Relaxed surfaces of Ba2ZrTaO6 (Fm-3m)

Miller indices refer to the conventional cell with roughly a = 8.3 Å. A slab's termination, or an adsorbate's site, needn't be the most stable one. Unless it was free, the lattice is the bulk crystal's, which may come from another functional.

A (100) slab (6 Ba, 18 O, 3 Ta and 3 Zr atoms), relaxed in r2SCAN with the first 10 atoms held:
30
Lattice="5.8669 0 0 0 5.8669 0 0 0 26.2221" pbc="T T F"
Ta 0 0 12.049
O 1.431 1.431 12.049
O 4.436 1.431 12.049
Zr 2.933 2.933 12.049
O 1.431 4.436 12.049
O 4.436 4.436 12.049
O 0 0 14.072
Ba 2.933 0 14.123
Ba 0 2.933 14.123
O 2.933 2.933 14.174
O 1.513 1.513 7.937
O 4.354 1.513 7.937
O 1.513 4.354 7.937
O 4.354 4.354 7.937
Zr 0 0 7.965
Ta 2.933 2.933 8.033
Ba 2.933 0 9.905
Ba 0 2.933 9.905
O 2.933 2.933 9.929
O 0 0 9.987
Zr 0 0 16.236
O 1.504 1.504 16.205
O 4.363 1.504 16.205
Ta 2.933 2.933 16.227
O 1.504 4.363 16.205
O 4.363 4.363 16.205
Ba 2.933 0 18.224
Ba 0 2.933 18.224
O 2.933 2.933 18.172
O 0 0 18.251

A (100) slab (6 Ba, 18 O, 3 Ta and 3 Zr atoms), relaxed in r2SCAN:
30
Lattice="5.8669 0 0 0 5.8669 0 0 0 28.2457" pbc="T T F"
Ba 2.933 0 7.952
O 2.933 2.933 8.034
Ta 2.933 2.933 9.847
Zr 0 0 10.007
O 1.531 1.45 10.036
O 4.336 1.45 10.036
O 1.531 4.417 10.036
O 4.336 4.417 10.036
Ba 2.933 0 12.034
Ba 0 2.933 11.965
O 2.933 2.933 12.047
O 0 0 12.109
Ta 0 0 14.123
O 1.416 1.421 14.123
O 4.451 1.421 14.123
Zr 2.933 2.933 14.123
O 1.416 4.446 14.123
O 4.451 4.446 14.123
O 0 0 16.136
Ba 2.933 0 16.212
O 2.933 2.933 16.198
Ba 0 2.933 16.281
Zr 0 0 18.238
O 1.531 1.45 18.21
O 4.336 1.45 18.21
O 1.531 4.417 18.21
O 4.336 4.417 18.21
Ta 2.933 2.933 18.399
O 2.933 2.933 20.212
Ba 2.933 0 20.293

A (111) slab (12 Ba, 36 O, 6 Ta and 6 Zr atoms), relaxed in r2SCAN:
60
Lattice="5.8669 0 0 0 10.1618 0 0 0 30.171" pbc="T T F"
Zr 0 10.155 8.251
Ba 0 3.665 8.914
Ba 2.933 7.999 8.951
O 1.501 0.862 9.106
O 4.366 0.862 9.106
O 0 8.379 9.053
O 2.933 3.311 9.26
O 1.4 5.946 9.296
O 4.467 5.946 9.296
Ta 2.933 1.76 10.243
Ta 0 6.718 10.286
Ba 2.933 5.037 11.363
O 2.933 0.049 11.496
O 1.491 2.492 11.469
O 4.376 2.492 11.469
O 0 5.146 11.538
O 1.421 7.67 11.478
O 4.446 7.67 11.478
Ba 0 0.009 11.574
Zr 0 3.376 12.696
Zr 2.933 8.481 12.661
O 0 1.648 13.914
Ba 2.933 1.708 13.873
O 1.499 4.233 13.932
O 4.368 4.233 13.932
O 2.933 6.726 13.906
Ba 0 6.759 13.885
O 1.431 9.335 13.934
O 4.435 9.335 13.934
Ta 0 0 15.086
Ta 2.933 5.081 15.086
O 1.431 0.827 16.237
O 4.435 0.827 16.237
O 1.499 5.929 16.239
O 4.368 5.929 16.239
Ba 0 3.403 16.286
O 2.933 3.435 16.265
O 0 8.514 16.257
Ba 2.933 8.454 16.298
Zr 2.933 1.681 17.51
Zr 0 6.786 17.475
O 0 5.016 18.633
Ba 0 10.153 18.597
O 1.421 2.492 18.693
O 4.446 2.492 18.693
O 1.491 7.67 18.702
O 4.376 7.67 18.702
O 2.933 10.113 18.676
Ba 2.933 5.125 18.808
Ta 0 3.444 19.885
Ta 2.933 8.402 19.928
O 1.4 4.216 20.875
O 4.467 4.216 20.875
O 2.933 6.85 20.911
O 0 1.783 21.118
O 1.501 9.3 21.065
O 4.366 9.3 21.065
Ba 2.933 2.163 21.22
Ba 0 6.497 21.257
Zr 0 0.007 21.92

A (210) slab (12 Ba, 36 O, 6 Ta and 6 Zr atoms), relaxed in r2SCAN:
60
Lattice="8.2971 0 0 -4.1486 9.2765 0 0 0 26.9771" pbc="T T F"
O 0.001 5.69 8.077
Ba 6.295 0.926 8.178
O -0.218 2.668 8.895
Ba 1.978 4.275 8.932
O 4.362 2.747 9.014
Zr -0.05 7.329 9.027
O 2.149 7.534 8.985
O -2.22 7.295 9.252
Ta 4.118 7.38 9.36
Ba -1.959 4.548 9.607
O 4.219 0.075 9.838
O 4.109 9.271 9.778
O 3.947 5.651 10.143
Zr 0.062 1.892 10.677
Ta 4.154 1.885 10.672
O 2.166 1.925 10.753
O 6.195 1.765 10.853
O 0.063 6.602 10.862
O -0.005 3.791 11.615
O 4.215 3.517 11.794
Ba 1.978 8.437 11.793
Ba -1.981 8.457 11.784
Zr 4.123 5.532 12.376
O -2.038 5.606 12.391
O 4.116 0.845 12.626
Ta 0.002 5.551 12.56
O 2.014 5.554 12.56
O 0.082 0.919 12.666
O 4.158 7.495 13.4
Ba 2.117 2.804 13.484
Ba 6.18 2.762 13.493
O -0.01 7.348 13.577
O -0.082 4.646 14.311
Ta -0.002 0.015 14.418
O 6.283 0.012 14.417
O 4.181 4.72 14.352
Zr 4.174 0.034 14.602
O -2.111 9.236 14.586
O 4.082 2.049 15.183
Ba -2.168 6.386 15.193
Ba 2.171 6.405 15.184
O 0.005 1.775 15.362
O 2.103 3.801 16.124
O 4.086 8.24 16.115
O 6.131 3.64 16.224
Zr -0.062 3.673 16.3
Ta 4.143 3.681 16.305
O 0.201 9.192 16.834
O 4.078 5.491 17.139
O 0.039 5.571 17.2
Ba 1.959 1.017 17.371
Ta 0.031 7.463 17.617
O -1.928 7.547 17.725
Zr 4.198 7.514 17.95
Ba 6.319 1.291 18.046
O 3.935 2.819 17.963
O 1.999 7.308 17.993
O 0.218 2.898 18.082
Ba 2.002 4.64 18.799
O 4.148 9.153 18.9

A (110) slab (8 Ba, 24 O, 4 Ta and 4 Zr atoms), relaxed in r2SCAN:
40
Lattice="5.8669 0 0 0 8.2971 0 0 0 27.4621" pbc="T T F"
O 1.463 0 8.147
O 4.404 0 8.147
Ba 0 1.907 8.966
Ba 0 6.39 8.966
Ta 2.933 0 9.249
O 2.933 2.055 9.466
Zr 2.933 4.149 9.541
O 2.933 6.242 9.466
O 1.355 4.149 10.719
O 4.512 4.149 10.719
O 1.534 0 10.913
O 4.333 0 10.913
Zr 0 0 12.229
Ta 0 4.149 12.249
Ba 2.933 2.007 12.27
O 0 2.135 12.275
O 0 6.162 12.275
Ba 2.933 6.291 12.27
O 1.451 4.149 13.595
O 4.416 4.149 13.595
O 1.483 0 13.867
O 4.384 0 13.867
Ta 2.933 0 15.213
O 2.933 2.013 15.187
Ba 0 2.142 15.192
Zr 2.933 4.149 15.233
Ba 0 6.155 15.192
O 2.933 6.284 15.187
O 1.399 4.149 16.549
O 4.468 4.149 16.549
O 1.578 0 16.743
O 4.289 0 16.743
Zr 0 0 17.921
O 0 2.094 17.996
O 0 6.203 17.996
Ta 0 4.149 18.214
Ba 2.933 2.241 18.496
Ba 2.933 6.056 18.496
O 1.47 4.149 19.315
O 4.397 4.149 19.315

A (100) slab (12 Ba, 36 O, 6 Ta and 6 Zr atoms), relaxed in r2SCAN:
60
Lattice="5.8669 0 0 0 11.7339 0 0 0 28.3471" pbc="T T F"
O 0 0.294 8
Ba 0 2.795 8.049
O 2.933 2.616 8.062
Ba 2.933 11.652 8.084
Ta 2.933 2.947 9.928
Zr 0 11.612 9.942
O 1.453 4.316 9.953
O 4.414 4.316 9.953
O 1.543 10.227 10.027
O 4.324 10.227 10.027
O 1.508 1.486 10.132
O 4.359 1.486 10.132
Zr 0 5.893 10.117
O 1.513 7.348 10.136
O 4.354 7.348 10.136
Ta 2.933 8.678 10.14
O 2.933 3.011 12.044
Ba 2.933 0.02 12.076
Ba 0 2.862 12.061
O 0 5.794 12.122
Ba 2.933 5.804 12.084
Ba 0 8.839 12.096
O 2.933 8.935 12.07
O 0 11.668 12.173
O 1.423 1.432 14.128
O 4.444 1.432 14.128
Zr 2.933 2.943 14.142
O 1.436 7.297 14.123
O 4.431 7.297 14.123
Ta 0 0 14.174
O 1.436 4.436 14.224
O 4.431 4.436 14.224
Ta 0 5.867 14.174
Zr 2.933 8.791 14.205
O 1.423 10.302 14.219
O 4.444 10.302 14.219
O 0 0.066 16.174
O 0 5.94 16.225
O 2.933 2.799 16.277
Ba 0 2.895 16.252
Ba 2.933 5.93 16.263
O 2.933 8.723 16.303
Ba 0 8.872 16.286
Ba 2.933 11.713 16.272
Ta 2.933 3.056 18.207
O 1.513 4.386 18.212
O 4.354 4.386 18.212
Zr 0 5.841 18.23
O 1.508 10.248 18.215
O 4.359 10.248 18.215
O 1.543 1.507 18.32
O 4.324 1.507 18.32
Zr 0 0.122 18.405
O 1.453 7.418 18.394
O 4.414 7.418 18.394
Ta 2.933 8.787 18.419
Ba 2.933 0.082 20.263
Ba 0 8.939 20.299
O 2.933 9.117 20.285
O 0 11.44 20.347
